Relaxed surfaces of YRhO3 (Pnma)

Miller indices refer to the conventional cell with roughly a = 5.8 Å, b = 7.6 Å, c = 5.2 Å. A slab's termination, or an adsorbate's site, needn't be the most stable one. Unless it was free, the lattice is the bulk crystal's, which may come from another functional.

A (100) slab (24 O, 8 Rh and 8 Y atoms), relaxed in r2SCAN:
40
Lattice="5.227 0 0 0 7.5859 0 0 0 26.1192" pbc="T T F"
O 1.852 3.958 7.779
O 1.852 7.42 7.779
Y 2.663 1.896 8.379
O 4.771 5.689 8.411
Rh 0.171 3.859 8.799
Rh 0.171 7.52 8.799
Y 2.641 5.689 8.939
O 0.7 1.896 9.137
O 3.571 0.463 9.871
O 3.571 3.33 9.871
O 0.793 4.141 10.647
O 0.793 7.238 10.647
Y 4.98 1.896 11.185
O 3.191 5.689 11.191
Rh 2.538 3.797 11.584
Rh 2.538 7.582 11.584
O 1.872 1.896 11.919
Y 0.024 5.689 12.112
O 4.182 0.466 12.762
O 4.182 3.327 12.762
O 1.569 4.259 13.357
O 1.569 7.12 13.357
Y 2.638 1.896 14.008
O 4.486 5.689 14.2
Rh 5.152 0.004 14.535
Rh 5.152 3.789 14.535
O 0.578 1.896 14.928
Y 2.366 5.689 14.934
O 3.406 0.348 15.473
O 3.406 3.445 15.473
O 0.957 4.256 16.248
O 0.957 7.123 16.248
O 3.314 5.689 16.982
Y 0.028 1.896 17.18
Rh 2.785 0.066 17.32
Rh 2.785 3.727 17.32
O 2.158 1.896 17.709
Y 0.05 5.689 17.74
O 4.466 0.165 18.34
O 4.466 3.627 18.34

A (121) slab (48 O, 16 Rh and 16 Y atoms), relaxed in r2SCAN:
80
Lattice="7.7714 0 0 -0.7401 10.8348 0 0 0 25.6958" pbc="T T F"
O 6.902 9.119 7.69
O 3.903 1.818 7.848
O -0.038 3.373 7.866
O 4.024 7.094 7.898
O 2.039 5.151 8.128
Y 2.039 2.811 8.507
Y 5.794 2.801 8.672
Rh 4.268 0.096 8.836
Rh 0.186 5.154 8.795
Rh -0.377 10.604 8.79
O 6.241 0.631 8.894
Rh 3.849 5.391 8.887
Y 5.859 7.784 8.937
O 1.608 10.086 8.892
Y 2.241 7.971 8.955
O 5.9 5.157 9.317
O 0.266 7.085 9.554
O 4.218 9.133 9.786
O 1.052 1.466 9.936
O 3.467 3.653 10
O 3.147 6.43 10.408
O -0.622 9.686 10.542
O 0.606 4.366 10.552
O 4.015 0.737 10.668
O 6.184 2.642 10.845
Y 6.147 0.162 11.202
Y 1.285 10.833 11.325
O 5.843 7.265 11.392
Rh 0.017 7.947 11.413
O 1.967 8.649 11.45
Rh 0.371 2.571 11.502
Rh 4.235 2.561 11.519
Rh 3.925 7.964 11.47
Y 6.418 5.11 11.579
Y 2.371 4.935 11.874
O 2.297 2.51 12.211
O 4.494 4.371 12.429
O 0.67 6.321 12.499
O 0.04 0.843 12.56
O 4.604 9.483 12.626
O 4.956 1.494 13.135
O 7.423 3.689 13.07
O 3.586 6.851 13.197
O -0.239 8.801 13.267
O 1.959 10.662 13.485
Y 1.885 8.237 13.822
Y 5.609 8.062 14.117
O 2.288 4.523 14.246
Rh 0.331 5.208 14.226
Rh 0.02 10.61 14.177
Rh 3.884 10.6 14.194
Rh 4.239 5.225 14.283
O 6.184 5.907 14.304
Y 2.97 2.339 14.37
Y 6.62 2.175 14.493
O 5.843 10.53 14.851
O 0.981 1.6 15.028
O 3.65 8.805 15.143
O 4.878 3.486 15.154
O 1.109 6.742 15.288
O 0.789 9.519 15.695
O 3.944 0.872 15.76
O 0.038 4.039 15.91
O 3.99 6.087 16.141
O 6.127 8.015 16.379
Y 2.015 5.201 16.741
O 6.526 1.706 16.801
O 2.647 3.086 16.804
Y 6.168 5.388 16.759
Rh 0.407 7.781 16.809
Rh 0.728 2.241 16.86
Rh 4.633 2.568 16.906
Rh 4.07 8.018 16.901
Y 6.233 10.37 17.024
Y 2.216 10.361 17.189
O 2.217 8.021 17.568
O 1.093 0.519 17.848
O 0.232 6.078 17.798
O 4.294 9.799 17.83
O 5.125 4.052 18.005

A (001) slab (24 O, 8 Rh and 8 Y atoms), relaxed in r2SCAN:
40
Lattice="5.7509 0 0 0 7.5859 0 0 0 24.9957" pbc="T T F"
O 4.847 0.202 7.785
O 4.847 3.591 7.785
O 3.204 5.689 7.95
Y 0.272 1.896 8.499
Rh 3.044 3.836 8.632
Y 5.355 5.689 8.561
Rh 3.044 7.542 8.632
O 2.54 1.896 9.105
O 1.148 4.273 9.53
O 1.148 7.106 9.53
O 3.898 4.199 10.371
O 3.898 7.179 10.371
O 5.391 1.896 10.54
Y 2.315 5.689 11.016
Rh 5.712 3.804 11.186
Rh 5.712 7.574 11.186
Y 3.241 1.896 11.294
O 0.237 5.689 11.885
O 1.705 0.484 12.153
O 1.705 3.309 12.153
O 4.58 0.484 12.842
O 4.58 3.309 12.842
O 3.112 5.689 13.11
Y 0.366 1.896 13.702
Rh 2.837 3.804 13.81
Rh 2.837 7.574 13.81
Y 5.19 5.689 13.979
O 2.515 1.896 14.456
O 1.023 4.199 14.624
O 1.023 7.179 14.624
O 4.023 4.273 15.465
O 4.023 7.106 15.465
O 5.415 1.896 15.891
Rh 0.168 3.836 16.364
Y 2.48 5.689 16.434
Rh 0.168 7.542 16.364
Y 3.147 1.896 16.496
O 0.328 5.689 17.046
O 1.972 0.202 17.21
O 1.972 3.591 17.21

A (201) slab (60 O, 20 Rh and 20 Y atoms), relaxed in r2SCAN:
100
Lattice="7.5859 0 0 0 11.9314 0 0 0 28.0462" pbc="T T F"
O 4.826 2.1 6.979
Rh 3.846 0.876 7.911
Y 1.833 6.434 8.301
O 1.908 8.696 8.411
O 0.355 4.512 8.452
O 3.241 4.601 8.539
Y 5.873 3.324 8.581
Rh 3.744 9.167 9.03
O 0.254 11.086 8.965
O 3.581 11.196 8.951
O 7.257 7.08 9.059
O 4.047 7.178 9.102
Rh 0.08 9.121 9.075
O 7.237 1.907 9.534
Y 1.841 3.171 9.528
O 4.392 1.847 9.572
O 5.701 9.596 9.569
Y 5.916 11.812 9.866
O 5.642 4.782 10.183
Rh 3.743 5.508 10.285
Rh 7.568 5.458 10.264
O 1.855 6.203 10.426
Y 1.833 11.148 10.463
O 1.96 1.376 10.898
Y 5.732 7.783 10.863
O 3.234 9.221 10.948
O 0.386 8.968 11.015
O 0.484 3.818 11.403
O 3.32 3.808 11.381
Rh 0.041 1.841 11.537
Rh 3.856 1.804 11.523
O 7.196 11.745 11.672
O 4.453 11.781 11.716
O 7.073 6.392 12.03
O 4.242 6.51 12.031
O 5.742 2.307 12.133
Y 1.945 7.703 12.059
Y 5.67 4.496 12.44
O 5.714 9.28 12.616
Rh 0.016 10.042 12.72
Rh 3.847 10.097 12.687
O 1.929 10.822 12.734
Y 1.91 3.731 13.173
O 1.904 5.931 13.437
O 3.373 1.8 13.538
Y 5.769 0.559 13.573
O 0.51 1.762 13.567
O 0.469 8.369 13.847
O 3.335 8.426 13.852
Rh 0.003 6.361 14.014
Rh 3.796 6.414 14.032
O 7.128 4.349 14.194
O 4.261 4.406 14.199
Y 1.976 0.284 14.473
O 4.303 11.013 14.48
O 7.166 10.975 14.508
O 5.697 6.844 14.609
Y 5.703 9.044 14.873
O 5.722 1.953 15.313
Rh 3.809 2.733 15.327
Rh 0.054 2.678 15.359
O 1.921 3.495 15.43
Y 1.877 8.279 15.606
O 1.949 10.468 15.913
Y 5.738 5.072 15.987
O 0.449 6.265 16.015
O 3.28 6.383 16.016
O 0.66 0.994 16.33
O 3.403 1.03 16.374
Rh 3.834 10.934 16.509
Rh 0.063 10.971 16.524
O 4.277 8.957 16.643
O 7.113 8.967 16.665
O 4.179 3.807 17.031
O 7.027 3.554 17.099
O 5.753 11.399 17.148
Y 1.939 4.992 17.183
Y 5.626 1.627 17.583
O 5.648 6.572 17.62
Rh 3.775 7.317 17.782
Rh 7.536 7.267 17.761
O 1.85 7.993 17.863
Y 2.123 0.963 18.181
O 1.908 3.179 18.477
Y 5.634 9.605 18.518
O 0.599 10.928 18.474
O 3.444 10.868 18.513
O 0.254 5.598 18.944
Rh 7.537 3.608 19.016
Rh 3.873 3.655 18.971
O 3.464 5.695 18.987
O 7.374 1.579 19.095
O 4.047 1.689 19.081
O 7.034 8.174 19.507
Y 2.08 9.451 19.465
O 5.701 4.079 19.636
O 4.148 8.263 19.594
Y 5.626 6.341 19.745
Rh 0.053 11.899 20.135
O 1.033 10.675 21.067

A (010) slab (24 O, 8 Rh and 8 Y atoms), relaxed in r2SCAN with the first 14 atoms held:
40
Lattice="5.227 0 0 0 5.7509 0 0 0 29.0416" pbc="T T F"
Rh 0 0 11.909
Rh 2.613 2.875 11.909
O 0.928 1.779 12.375
O 1.686 4.655 12.375
Y 2.459 0.481 13.806
O 3.302 2.582 13.806
Y 0.154 3.356 13.806
O 4.538 5.457 13.806
O 0.928 1.779 15.236
O 1.686 4.655 15.236
Rh 0 0 15.702
Rh 2.613 2.875 15.702
O 3.541 1.096 16.168
O 4.299 3.972 16.168
O 0.922 1.742 7.801
O 1.691 4.618 7.801
Rh 2.478 2.841 8.195
Rh 0.136 5.716 8.195
O 3.644 1.17 8.648
O 4.197 4.045 8.648
Y 5.03 2.45 9.919
Y 2.811 5.325 9.919
O 0.689 0.305 10.055
O 1.924 3.18 10.055
O 3.521 1.08 11.494
O 4.319 3.955 11.494
Y 5.079 2.373 17.514
Y 2.762 5.248 17.514
O 0.702 0.292 17.635
O 1.912 3.168 17.635
O 3.525 1.056 19.048
O 4.315 3.931 19.048
Rh 2.583 2.87 19.541
Rh 0.03 5.745 19.541
O 0.939 1.741 20.098
O 1.675 4.616 20.098
Y 2.739 0.517 21.084
Y 5.101 3.393 21.084
O 3.124 2.629 21.568
O 4.716 5.505 21.568

A (301) slab (72 O, 24 Rh and 24 Y atoms), relaxed in r2SCAN with the first 47 atoms held:
120
Lattice="7.5859 0 0 0 16.7023 0 0 0 26.4215" pbc="T T F"
O 1.896 12.197 11.25
Y 1.896 9.978 11.261
O 0.466 14.702 11.313
O 3.327 14.702 11.313
Y 1.896 1.916 11.367
O 4.259 0.689 11.572
O 7.12 0.689 11.572
O 1.896 5.138 11.724
O 5.689 3.643 11.801
Rh 0 4.391 11.762
Rh 3.793 4.391 11.762
Rh 0 12.742 11.762
Rh 3.793 12.742 11.762
O 0.466 8.093 11.952
O 3.327 8.093 11.952
Y 5.689 6.865 12.158
O 4.259 10.782 12.211
O 7.12 10.782 12.211
O 5.689 13.287 12.275
Y 5.689 15.506 12.264
O 1.896 0.402 13.049
O 0.466 2.907 13.113
O 3.327 2.907 13.113
Y 1.896 14.885 13.06
Y 1.896 6.824 13.167
O 4.259 5.596 13.372
O 7.12 5.596 13.372
O 1.896 10.046 13.523
Rh 0 0.947 13.562
Rh 3.793 0.947 13.562
O 5.689 8.551 13.601
Rh 0 9.298 13.562
Rh 3.793 9.298 13.562
O 0.466 13 13.752
O 3.327 13 13.752
Y 5.689 11.773 13.958
O 4.259 15.689 14.011
O 7.12 15.689 14.011
O 5.689 1.492 14.075
Y 5.689 3.711 14.064
O 1.896 5.309 14.849
Y 1.896 3.09 14.86
O 0.466 7.815 14.913
O 3.327 7.815 14.913
Y 1.896 11.731 14.966
O 4.259 10.504 15.172
O 7.12 10.504 15.172
O 1.896 2.45 7.709
Y 1.896 0.195 7.873
O 0.159 4.934 7.933
O 3.634 4.934 7.933
O 5.689 11.212 7.93
O 1.896 11.878 8.207
Rh 0.068 2.949 8.282
Rh 3.725 2.949 8.282
Rh 0.05 11.309 8.293
Rh 3.743 11.309 8.293
O 0.37 14.966 8.319
O 3.423 14.966 8.319
O 4.042 0.917 8.524
O 7.337 0.917 8.524
Y 5.689 13.899 8.616
O 5.689 3.37 8.734
Y 5.689 5.484 8.734
Y 1.896 5.158 9.291
O 1.896 7.39 9.391
Y 1.896 13.749 9.512
O 0.257 9.855 9.682
O 3.536 9.855 9.682
O 4.247 12.599 9.773
O 7.132 12.599 9.773
Rh 0.071 7.879 9.94
Rh 3.722 7.879 9.94
O 1.896 0.177 9.997
O 5.689 15.483 9.997
Rh 0.015 16.17 9.952
Rh 3.778 16.17 9.952
O 0.434 3.123 10.208
O 3.359 3.123 10.208
Y 5.689 1.864 10.323
O 5.689 8.358 10.411
Y 5.689 10.557 10.436
O 4.276 5.916 10.48
O 7.102 5.916 10.48
O 5.689 13.509 15.312
O 1.896 14.899 15.31
Rh 0.023 5.859 15.394
Rh 3.77 5.859 15.394
Rh 3.811 14.226 15.361
Rh 7.568 14.226 15.361
O 0.449 1.19 15.592
O 3.344 1.19 15.592
O 4.202 3.887 15.757
O 7.177 3.887 15.757
Y 5.689 0.042 15.856
O 5.689 6.343 15.992
Y 5.689 8.57 16.088
O 1.896 10.313 16.637
Y 1.896 16.527 16.604
Y 1.896 8.045 16.771
O 0.261 12.802 16.784
O 3.532 12.802 16.784
O 4.181 15.432 16.975
O 7.198 15.432 16.975
O 1.896 3.141 17.087
Rh 3.848 10.79 17.069
Rh 7.531 10.79 17.069
Rh 3.872 2.55 17.205
Rh 7.506 2.55 17.205
O 5.689 1.802 17.273
O 0.482 6.181 17.316
O 3.311 6.181 17.316
Y 5.689 13.551 17.438
O 3.98 8.884 17.484
O 7.399 8.884 17.484
O 5.689 11.281 17.624
Y 5.689 4.842 17.669
Y 1.896 4.828 18.334
O 4.002 3.851 18.693
O 7.377 3.851 18.693

A (301) slab (72 O, 24 Rh and 24 Y atoms), relaxed in r2SCAN with the first 47 atoms held:
120
Lattice="7.5859 0 0 0 16.7023 0 0 0 26.4215" pbc="T T F"
O 1.896 12.197 11.25
Y 1.896 9.978 11.261
O 0.466 14.702 11.313
O 3.327 14.702 11.313
Y 1.896 1.916 11.367
O 4.259 0.689 11.572
O 7.12 0.689 11.572
O 1.896 5.138 11.724
O 5.689 3.643 11.801
Rh 0 4.391 11.762
Rh 3.793 4.391 11.762
Rh 0 12.742 11.762
Rh 3.793 12.742 11.762
O 0.466 8.093 11.952
O 3.327 8.093 11.952
Y 5.689 6.865 12.158
O 4.259 10.782 12.211
O 7.12 10.782 12.211
O 5.689 13.287 12.275
Y 5.689 15.506 12.264
O 1.896 0.402 13.049
O 0.466 2.907 13.113
O 3.327 2.907 13.113
Y 1.896 14.885 13.06
Y 1.896 6.824 13.167
O 4.259 5.596 13.372
O 7.12 5.596 13.372
O 1.896 10.046 13.523
Rh 0 0.947 13.562
Rh 3.793 0.947 13.562
O 5.689 8.551 13.601
Rh 0 9.298 13.562
Rh 3.793 9.298 13.562
O 0.466 13 13.752
O 3.327 13 13.752
Y 5.689 11.773 13.958
O 4.259 15.689 14.011
O 7.12 15.689 14.011
O 5.689 1.492 14.075
Y 5.689 3.711 14.064
O 1.896 5.309 14.849
Y 1.896 3.09 14.86
O 0.466 7.815 14.913
O 3.327 7.815 14.913
Y 1.896 11.731 14.966
O 4.259 10.504 15.172
O 7.12 10.504 15.172
O 1.896 2.445 7.709
Y 1.896 0.186 7.878
O 0.16 4.93 7.94
O 3.633 4.93 7.94
O 5.689 11.584 7.883
O 1.896 11.726 7.95
Rh 0.071 2.943 8.283
Rh 3.722 2.943 8.283
Rh 0.079 11.379 8.293
Rh 3.714 11.379 8.293
O 0.385 14.949 8.327
O 3.408 14.949 8.327
O 4.04 0.911 8.522
O 7.338 0.911 8.522
Y 5.689 13.878 8.576
O 5.689 3.362 8.731
Y 5.689 5.474 8.741
Y 1.896 5.174 9.295
O 1.896 7.4 9.397
Y 1.896 13.732 9.509
O 0.251 9.884 9.669
O 3.542 9.884 9.669
O 4.262 12.603 9.801
O 7.117 12.603 9.801
Rh 0.068 7.902 9.947
Rh 3.725 7.902 9.947
O 1.896 0.174 10.001
O 5.689 15.473 10.004
Rh 0.013 16.164 9.954
Rh 3.78 16.164 9.954
O 0.43 3.12 10.21
O 3.363 3.12 10.21
Y 5.689 1.859 10.322
O 5.689 8.388 10.423
Y 5.689 10.591 10.442
O 4.277 5.925 10.484
O 7.101 5.925 10.484
O 5.689 13.509 15.314
O 1.896 14.9 15.31
Rh 0.023 5.86 15.394
Rh 3.77 5.86 15.394
Rh 3.811 14.227 15.361
Rh 7.568 14.227 15.361
O 0.449 1.191 15.593
O 3.344 1.191 15.593
O 4.203 3.888 15.758
O 7.176 3.888 15.758
Y 5.689 0.041 15.855
O 5.689 6.345 15.991
Y 5.689 8.574 16.084
O 1.896 10.307 16.632
Y 1.896 16.525 16.604
Y 1.896 8.047 16.77
O 0.267 12.802 16.781
O 3.526 12.802 16.781
O 4.181 15.433 16.976
O 7.198 15.433 16.976
O 1.896 3.14 17.088
Rh 3.847 10.794 17.069
Rh 7.532 10.794 17.069
Rh 3.873 2.551 17.205
Rh 7.506 2.551 17.205
O 5.689 1.805 17.274
O 0.481 6.182 17.317
O 3.312 6.182 17.317
Y 5.689 13.553 17.439
O 3.983 8.888 17.484
O 7.396 8.888 17.484
O 5.689 11.295 17.628
Y 5.689 4.846 17.668
Y 1.896 4.829 18.333
O 4.002 3.852 18.692
O 7.376 3.852 18.692

A (021) slab (48 O, 16 Rh and 16 Y atoms), relaxed in r2SCAN:
80
Lattice="5.7509 0 0 0 12.9164 0 0 0 28.3056" pbc="T T F"
O 5.411 2.892 7.581
O 4.21 12.154 8.346
O 1.128 12.574 8.317
Y 5.364 1.051 8.795
Rh 0.11 4.117 8.844
Rh 5.729 11.03 8.906
Y 0.577 7.913 9.034
O 1.749 9.861 8.96
O 2.642 7.183 9.091
O 4.712 9.324 9.557
O 1.849 4.084 9.691
Y 2.624 11.906 9.779
O 5.564 6.008 9.905
O 4.493 3.567 10.203
Rh 2.811 2.435 10.341
Rh 2.908 8.815 10.306
Y 3.356 5.653 10.417
O 0.98 1.555 10.539
O 0.431 11.499 10.746
O 3.959 0.732 10.751
O 1.094 8.302 11.231
O 3.182 10.499 11.455
O 3.984 7.678 11.687
Rh 5.747 0.257 11.781
Y 0.429 3.58 11.794
Rh 0.007 6.667 11.868
Y 5.264 9.836 11.939
O 1.796 5.665 12.046
O 2.584 2.885 12.271
O 4.685 5.061 12.567
O 1.681 12.694 12.872
O 5.401 1.891 12.97
O 4.66 12.034 13.156
Y 2.4 7.939 13.305
Rh 2.878 4.554 13.38
Rh 2.849 11.052 13.372
Y 3.329 1.151 13.484
O 1.104 9.984 13.539
O 0.274 7.265 13.791
O 3.968 9.416 13.998
O 1.092 4.062 14.308
O 3.15 6.213 14.515
O 3.979 3.495 14.767
Y 0.453 12.328 14.821
Rh 5.725 2.426 14.933
Rh 0.003 8.924 14.926
Y 5.275 5.539 15
O 1.784 1.444 15.15
O 2.526 11.587 15.336
O 4.557 0.785 15.433
O 1.809 8.418 15.739
O 5.459 10.593 16.034
O 4.671 7.813 16.26
Y 2.389 3.642 16.367
Rh 2.883 6.811 16.437
Rh 2.872 0.305 16.524
Y 3.305 9.898 16.512
O 1.108 5.8 16.619
O 0.307 2.979 16.85
O 3.969 5.176 17.075
O 3.306 1.979 17.559
O 1.084 12.746 17.555
O 3.855 11.923 17.766
Y 0.481 7.825 17.889
Rh 0.033 4.663 18
Rh 5.687 11.043 17.965
O 1.618 9.912 18.103
O 2.688 7.47 18.401
Y 5.5 1.572 18.527
O 4.724 9.394 18.614
O 1.837 4.154 18.748
O 5.517 6.295 19.215
O 4.624 3.617 19.346
Y 3.452 5.565 19.272
Rh 2.854 2.449 19.4
Rh 2.985 9.361 19.462
Y 2.489 12.427 19.511
O 4.004 0.905 19.988
O 1.335 1.324 19.959
O 2.535 10.586 20.725

A (102) slab (60 O, 20 Rh and 20 Y atoms), relaxed in r2SCAN:
100
Lattice="7.5859 0 0 0 12.6338 0 0 0 27.3137" pbc="T T F"
O 3.251 4.264 8.028
Rh 3.725 2.537 8.108
Y 5.695 9.181 8.06
O 5.542 1.993 8.247
O 5.712 5.46 8.419
O 7.218 10.766 8.415
O 4.289 10.838 8.497
Y 5.859 12.535 8.812
O 0.319 3.931 8.949
Rh 3.734 5.878 8.899
Rh 0.021 5.878 9.028
O 4.303 7.865 9.106
O 7.078 7.894 9.083
O 3.25 0.969 9.264
O 1.914 9.579 9.332
Y 1.884 11.736 9.295
O 0.382 0.799 9.379
O 1.897 6.421 9.358
Y 5.86 3.651 9.764
Y 1.619 2.696 10.105
Rh 0.055 9.573 10.101
Rh 3.764 9.578 10.099
O 4.4 5.404 10.749
O 5.703 9.603 10.823
O 5.679 0.068 10.908
Y 5.678 7.317 10.928
O 7.246 5.688 10.968
O 3.251 11.291 11.148
Rh 3.75 0.654 11.273
O 4.325 2.62 11.309
O 0.474 11.238 11.255
Rh 0.029 0.578 11.374
O 7.162 2.609 11.381
Y 1.857 6.606 11.541
O 1.92 4.301 11.645
O 3.347 8.294 11.649
O 0.513 8.392 11.71
O 1.893 1.197 11.82
Rh 3.814 4.301 12.349
Rh 0.024 4.322 12.449
Y 5.734 11.095 12.482
Y 1.937 10.144 12.58
O 5.695 7.5 13.135
O 5.7 4.339 13.159
O 4.248 0.318 13.253
Y 5.686 2.078 13.26
O 7.133 0.325 13.371
O 3.32 6.023 13.424
O 0.432 6.015 13.57
Rh 3.795 8.01 13.638
Rh 0.002 8.038 13.675
O 4.225 10.034 13.743
O 3.34 3.09 13.942
O 7.113 10.025 13.89
Y 1.893 1.337 14.053
O 0.455 3.096 14.06
O 1.902 8.549 14.179
O 1.907 11.71 14.155
Y 5.73 5.904 14.733
Y 1.941 4.953 14.832
Rh 3.817 11.727 14.864
Rh 0.021 11.747 14.965
O 5.686 2.218 15.494
O 4.306 7.657 15.604
O 7.14 7.754 15.664
O 5.713 11.748 15.669
Y 5.65 9.442 15.772
O 3.369 0.806 15.933
Rh 3.822 2.837 15.94
O 0.532 0.794 16.005
Rh 7.543 2.76 16.041
O 4.267 4.81 16.058
O 7.044 4.757 16.166
O 3.453 10.36 16.346
O 1.886 3.346 16.406
Y 1.885 8.731 16.386
O 1.91 6.446 16.49
O 0.607 10.645 16.565
Y 5.412 0.719 17.209
Rh 3.847 6.476 17.213
Rh 7.557 6.47 17.214
Y 2.068 12.397 17.55
O 4.175 2.616 17.935
O 7.043 2.445 18.049
Y 5.677 4.312 18.019
O 5.707 6.469 17.982
O 5.69 9.627 17.956
O 0.51 8.183 18.208
O 3.285 8.155 18.231
Rh 3.814 10.17 18.286
Rh 7.527 10.171 18.415
O 4.112 12.118 18.364
Y 2.066 3.513 18.502
O 0.497 5.211 18.817
O 3.425 5.282 18.899
O 1.919 10.589 18.894
O 1.749 1.421 19.067
Rh 7.518 0.878 19.205
Y 1.902 6.867 19.254
O 7.044 11.784 19.286

A (111) slab (36 O, 12 Rh and 12 Y atoms), relaxed in r2SCAN with the first 23 atoms held:
60
Lattice="7.7714 0 0 3.5156 8.5152 0 0 0 26.055" pbc="T T F"
O 8.464 6.318 11.096
O 2.31 0.975 11.172
O 8.822 3.453 11.513
O 6.201 4.817 11.986
Y 6.473 7.474 11.977
Y 10.151 7.37 12.181
O 4.948 0.351 12.395
O 4.01 2.99 12.421
Rh 4.256 5.001 12.653
Rh 8.141 5.001 12.653
O 7.819 1.136 12.91
O 4.502 7.012 12.884
Y 6.132 2.632 13.124
Y 2.038 2.528 13.328
O 2.31 5.185 13.319
O 7.461 6.549 13.792
O 2.685 0.512 14.133
O 7.819 3.684 14.209
Rh 4.256 8.38 14.376
Rh 8.141 8.38 14.376
O 4.948 4.561 14.542
O 10.082 7.733 14.618
O 5.306 1.696 14.959
O 4.149 8.186 7.796
O 9.76 6.353 8.524
Y 6.711 0.753 8.65
Y 2.34 0.595 8.897
O 8.532 2.152 8.998
O 7.483 4.755 8.956
O 4.582 0.272 9.238
Rh 3.846 6.723 9.181
Rh 7.899 6.665 9.213
O 3.708 2.867 9.285
Y 1.821 4.217 9.581
O 5.872 6.953 9.821
Y 5.54 4.391 9.916
O 11.011 8.324 10.407
O 6.215 2.289 10.524
O 3.531 5.344 10.735
Rh 4.282 1.659 10.852
Rh 8.159 1.636 10.95
O 2.654 3.062 15.499
Y 2.926 5.679 15.512
Y 6.548 5.562 15.647
O 8.254 1.286 15.804
O 4.959 7.137 15.792
Rh 4.661 3.245 16.144
Rh 8.402 3.276 16.07
O 8.697 5.238 16.297
O 7.838 7.953 16.342
Y 2.64 0.909 16.664
Y 6.317 0.735 16.82
O 6.568 3.456 16.771
O 4.147 4.866 17.182
O 10.331 7.137 17.377
O 4.474 1.848 17.521
Rh 8.275 6.573 17.711
Rh 4.622 6.812 17.72
O 1.265 0.154 18.166
O 6.468 6.403 18.217

A (210) slab (48 O, 16 Rh and 16 Y atoms), relaxed in r2SCAN:
80
Lattice="5.227 0 0 0 16.2252 0 0 0 26.0551" pbc="T T F"
O 4.854 14.16 7.912
O 0.679 4.882 8.023
O 3.087 6.321 8.001
O 1.847 12.3 8.074
Rh 5.008 16.073 8.08
O 3.739 1.136 8.445
Y 5.117 6.934 8.567
O 4.347 9.102 8.637
Y 2.716 14.133 8.833
Rh 2.428 4.882 8.995
Y 5.091 3.131 9.078
Rh 0.187 12.635 9.108
Y 2.701 10.433 9.236
O 1.328 16.017 9.233
O 1.578 8.449 9.546
O 1.883 2.903 9.79
Rh 2.708 1.059 10.146
O 0.738 11.012 10.13
O 4.126 4.612 10.247
O 3.605 12.573 10.229
Rh 5.193 9.197 10.459
O 1.708 5.538 10.705
O 4.509 7.279 10.703
O 0.865 13.63 10.676
O 3.375 15.325 10.657
O 4.376 1.88 10.988
O 3.441 9.983 11.313
Y 0.237 15.729 11.307
Y 2.404 7.586 11.458
Rh 5.168 5.611 11.676
Rh 2.621 13.668 11.731
Y 2.697 3.657 11.826
O 1.704 1.214 11.986
Y 5.058 11.703 12.05
O 0.879 9.408 12.331
O 0.621 3.922 12.599
O 1.92 12.073 12.788
Rh 5.197 2.023 12.889
O 3.527 5.5 12.922
O 4.21 13.581 13.01
O 1.597 14.834 13.045
O 0.914 6.689 13.133
Rh 2.583 10.166 13.167
O 4.533 0.116 13.267
O 3.235 8.267 13.457
O 3.493 2.781 13.724
Y 2.445 0.487 14.005
O 4.317 10.975 14.069
Y 0.083 8.533 14.229
Rh 0.008 14.746 14.324
Rh 2.555 6.578 14.379
Y 5.018 4.604 14.597
O 0.827 2.206 14.742
Y 2.85 12.685 14.748
O 1.762 10.309 15.067
O 1.896 4.911 15.352
O 4.322 6.651 15.351
O 0.762 13.089 15.398
O 3.478 14.785 15.38
Rh 2.58 2.992 15.596
O 1.512 7.578 15.808
O 0.991 15.841 15.826
O 3.352 1.177 15.925
Rh 0.095 11.131 15.91
O 4.497 9.286 16.265
O 4.191 3.741 16.509
Y 0.088 1.756 16.819
O 3.941 12.397 16.822
Rh 2.8 15.779 16.947
Y 2.478 9.058 16.977
Rh 5.041 7.308 17.06
Y 0.102 14.282 17.222
O 1.733 3.087 17.418
Y 2.503 5.255 17.488
O 1.126 11.054 17.61
O 3.293 7.307 18.032
Rh 2.395 12.342 17.975
O 4.461 16.115 17.982
O 0.473 5.868 18.054
O 2.24 14.254 18.143

A (110) slab (36 O, 12 Rh and 12 Y atoms), relaxed in r2SCAN with the first 22 atoms held:
60
Lattice="5.227 0 0 0 9.5194 0 0 0 29.0485" pbc="T T F"
Rh 0 0.452 12.233
Rh 2.613 5.211 12.233
O 4.299 6.245 12.825
Y 2.768 8.169 12.995
O 3.302 3.523 13.145
O 3.541 0.743 13.388
O 0.928 1.898 13.369
O 0.689 8.637 13.613
Y 0.154 3.991 13.762
O 1.686 5.915 13.932
Rh 2.613 2.189 14.524
Rh 0 6.949 14.524
O 3.541 7.982 15.116
Y 5.073 0.387 15.287
O 4.538 5.26 15.436
O 4.299 2.48 15.68
O 1.686 3.635 15.66
O 1.925 0.855 15.904
Y 2.459 5.728 16.053
O 0.928 7.652 16.224
Rh 0 3.926 16.816
Rh 2.613 8.686 16.816
Rh 4.955 7.22 8.136
O 4.342 2.768 8.314
O 3.832 8.937 8.275
Y 2.742 4.294 8.573
O 1.184 8.265 8.602
O 0.685 5.26 8.872
O 3.434 6.547 8.971
Y 0.117 0.798 9.06
O 1.655 2.552 9.29
Rh 2.664 8.166 9.839
Rh 0.022 3.541 9.926
O 3.471 4.377 10.588
Y 5.109 6.317 10.794
O 1.677 0.217 10.94
O 4.561 1.809 10.853
O 4.293 8.443 11.132
O 1.901 6.953 11.322
Y 2.449 2.25 11.441
O 0.917 4.236 11.666
O 4.294 0.27 17.437
Y 2.823 2.143 17.551
O 3.25 6.993 17.749
O 3.513 4.249 17.876
O 0.884 5.367 17.953
O 0.782 2.651 18.222
Y 0.077 7.482 18.485
O 1.727 9.407 18.536
Rh 2.611 5.621 19.114
Rh 0.068 0.938 19.161
O 3.866 2.274 19.692
Y 5.202 4.23 19.711
O 4.264 6.092 20.056
O 1.605 7.002 20.116
O 4.566 8.869 20.101
Y 2.496 8.801 20.482
O 2.141 4.424 20.652
O 1.096 1.268 20.845
Rh 2.384 2.582 20.882
